Relaxed structures: Mg2RhIn3

One point defect at a time was put into Mg2RhIn3: In vacancy (8-fold site); Mg-on-In antisite (8-fold site). The perfect cell has 24 atoms. Its lattice was held, and the atoms relaxed.

A neutral In vacancy (8-fold site) in Mg2RhIn3 (Pmma), 24-atom cell, relaxed in r2SCAN:
23
Lattice="0 7.3147 0 0 3.6574 -7.5079 -9.0769 0 0" pbc="T T T"
Mg -4.536 3.644 -7.452
Mg -4.536 7.328 -7.452
In -6.834 5.486 -6.868
In -6.793 9.143 -6.74
Rh -2.227 3.466 -6.076
Rh -2.227 7.506 -6.076
In -0.555 5.486 -5.331
In -3.89 5.486 -5.143
In -4.159 9.143 -5.056
In -0.288 9.143 -5.123
Mg -7.065 3.862 -4.074
Mg -7.065 7.11 -4.074
Mg -2.15 3.589 -3.285
Mg -2.15 7.383 -3.285
In -4.998 5.486 -2.429
In -8.503 1.829 -2.285
In -5.067 1.829 -2.331
Rh -6.745 3.733 -1.377
Rh -6.745 7.239 -1.377
In -2.364 5.486 -0.83
In -2.249 1.829 -0.576
Mg -0.036 3.882 -0.244
Mg -0.036 7.09 -0.244

A neutral In vacancy (8-fold site) in Mg2RhIn3 (Pmma), 24-atom cell, relaxed in PBEsol:
23
Lattice="0 7.2435 0 0 3.6217 -7.486 -9.0435 0 0" pbc="T T T"
Mg -4.526 7.271 -7.438
Mg -4.526 10.838 -7.438
In -6.815 5.433 -6.879
In -6.775 9.054 -6.682
Rh -2.227 3.428 -6.059
Rh -2.227 7.437 -6.059
In -0.543 5.433 -5.293
In -3.896 5.433 -5.152
In -0.294 9.054 -5.084
In -4.157 9.054 -5.023
Mg -7.015 3.824 -4.083
Mg -7.015 7.042 -4.083
Mg -2.158 3.565 -3.273
Mg -2.158 7.301 -3.273
In -4.932 5.433 -2.452
In -8.442 1.811 -2.273
In -5.078 1.811 -2.316
Rh -6.727 3.758 -1.381
Rh -6.727 7.107 -1.381
In -2.345 5.433 -0.827
In -2.235 1.811 -0.577
Mg -0.031 3.837 -0.222
Mg -0.031 7.028 -0.222

A neutral Mg-on-In antisite (8-fold site) in Mg2RhIn3 (Pmma), 24-atom cell, relaxed in r2SCAN:
24
Lattice="0 7.3147 0 0 3.6574 -7.5079 -9.0769 0 0" pbc="T T T"
Mg -0.002 3.739 -7.499
Mg -0.002 7.233 -7.499
In -6.849 9.143 -6.946
In -6.787 5.486 -6.739
Rh -2.274 3.796 -6.075
Rh -2.274 7.176 -6.075
In -3.965 9.143 -5.185
In -0.57 9.143 -5.192
In -4.167 5.486 -5.093
In -0.368 5.486 -5.035
Mg -6.853 3.557 -4.214
Mg -6.853 7.415 -4.214
Mg -2.239 3.77 -3.294
Mg -2.239 7.202 -3.294
In -8.722 1.829 -2.417
In -4.906 1.829 -2.432
Mg -8.429 5.486 -2.273
In -5.153 5.486 -2.348
Rh -6.8 3.506 -1.433
Rh -6.8 7.466 -1.433
In -2.289 1.829 -0.761
In -2.234 5.486 -0.629
Mg -4.535 0.015 -0.008
Mg -4.535 3.643 -0.008

A neutral Mg-on-In antisite (8-fold site) in Mg2RhIn3 (Pmma), 24-atom cell, relaxed in PBEsol:
24
Lattice="0 7.2435 0 0 3.6217 -7.486 -9.0435 0 0" pbc="T T T"
Mg -9.041 3.7 -7.473
Mg -9.041 7.165 -7.473
In -6.815 9.054 -6.92
In -6.763 5.433 -6.713
Rh -2.265 3.768 -6.059
Rh -2.265 7.098 -6.059
In -3.961 9.054 -5.177
In -0.566 9.054 -5.173
In -4.164 5.433 -5.071
In -0.363 5.433 -5.012
Mg -6.82 3.532 -4.206
Mg -6.82 7.334 -4.206
Mg -2.251 3.722 -3.282
Mg -2.251 7.144 -3.282
In -8.693 1.811 -2.416
In -4.881 1.811 -2.434
Mg -8.411 5.433 -2.271
In -5.119 5.433 -2.336
Rh -6.773 3.467 -1.427
Rh -6.773 7.398 -1.427
In -2.273 1.811 -0.767
In -2.227 5.433 -0.627
Mg -4.516 0.024 -0.011
Mg -4.516 3.598 -0.011
